Relaxed structures: BaHfAs2O8

In BaHfAs2O8, every As atom was replaced by Sb or Bi. Each began in the structure of BaHfAs2O8, and the atoms and the lattice relaxed within its symmetry.

BaHfSb2O8 (C2/m), relaxed in r2SCAN:
{"group": "C2/m", "cell": {"a": 8.667, "b": 5.943, "c": 7.986, "beta": 93.41}, "sites": [["Ba", "2a", 0, 0, 0], ["Hf", "2c", 0, 0, 0.5], ["O", "4i", 0.1944, 0.5, 0.0691], ["O", "4i", 0.235, 0, 0.5289], ["O", "8j", 0.0052, 0.2372, 0.3065], ["Sb", "4i", 0.1256, 0.5, 0.2837]]}

BaHfSb2O8 (C2/m), relaxed in r2SCAN+D3(BJ)-ATM:
{"group": "C2/m", "cell": {"a": 8.537, "b": 5.944, "c": 7.943, "beta": 94.0}, "sites": [["Ba", "2a", 0, 0, 0], ["Hf", "2c", 0, 0, 0.5], ["O", "4i", 0.1906, 0.5, 0.0671], ["O", "4i", 0.239, 0, 0.5259], ["O", "8j", 0.0005, 0.2365, 0.305], ["Sb", "4i", 0.1214, 0.5, 0.2824]]}

BaHfBi2O8 (C2/m), unstable to distortion according to a learned potential, relaxed in r2SCAN:
{"group": "C2/m", "cell": {"a": 8.009, "b": 6.633, "c": 7.386, "beta": 102.64}, "sites": [["Ba", "2a", 0, 0, 0], ["Bi", "4i", 0.0483, 0.5, 0.239], ["Hf", "2c", 0, 0, 0.5], ["O", "4i", 0.1644, 0.5, 0.0096], ["O", "4i", 0.2376, 0.5, 0.4688], ["O", "8j", 0.026, 0.2156, 0.7113]]}

BaHfBi2O8 (C2/m), unstable to distortion according to a learned potential, relaxed in PBEsol:
{"group": "C2/m", "cell": {"a": 7.921, "b": 6.657, "c": 7.337, "beta": 101.91}, "sites": [["Ba", "2a", 0, 0, 0], ["Bi", "4i", 0.0465, 0.5, 0.2397], ["Hf", "2c", 0, 0, 0.5], ["O", "4i", 0.1665, 0.5, 0.0077], ["O", "4i", 0.2349, 0.5, 0.4724], ["O", "8j", 0.0253, 0.2128, 0.7119]]}

BaHfBi2O8 (C2/m), unstable to distortion according to a learned potential, relaxed in r2SCAN+D3(BJ)-ATM:
{"group": "C2/m", "cell": {"a": 7.929, "b": 6.631, "c": 7.35, "beta": 102.49}, "sites": [["Ba", "2a", 0, 0, 0], ["Bi", "4i", 0.0464, 0.5, 0.2401], ["Hf", "2c", 0, 0, 0.5], ["O", "4i", 0.1653, 0.5, 0.0107], ["O", "4i", 0.2351, 0.5, 0.4729], ["O", "8j", 0.0286, 0.2154, 0.7116]]}

BaHfSb2O8 (C2/m), held on the lattice of BaHfAs2O8, relaxed in r2SCAN:
{"group": "C2/m", "cell": {"a": 8.607, "b": 5.567, "c": 7.973, "beta": 93.6}, "sites": [["Ba", "2a", 0, 0, 0], ["Hf", "2c", 0, 0, 0.5], ["O", "4i", 0.1937, 0.5, 0.0644], ["O", "4i", 0.2374, 0, 0.5219], ["O", "8j", 0.0021, 0.2386, 0.698], ["Sb", "4i", 0.1329, 0.5, 0.282]]}

BaHfSb2O8 (C2/m), held on the lattice of BaHfAs2O8, relaxed in r2SCAN+D3(BJ)-ATM:
{"group": "C2/m", "cell": {"a": 8.528, "b": 5.563, "c": 7.94, "beta": 93.96}, "sites": [["Ba", "2a", 0, 0, 0], ["Hf", "2c", 0, 0, 0.5], ["O", "4i", 0.1915, 0.5, 0.063], ["O", "4i", 0.2397, 0, 0.5198], ["O", "8j", 0.0052, 0.2384, 0.699], ["Sb", "4i", 0.1307, 0.5, 0.2814]]}
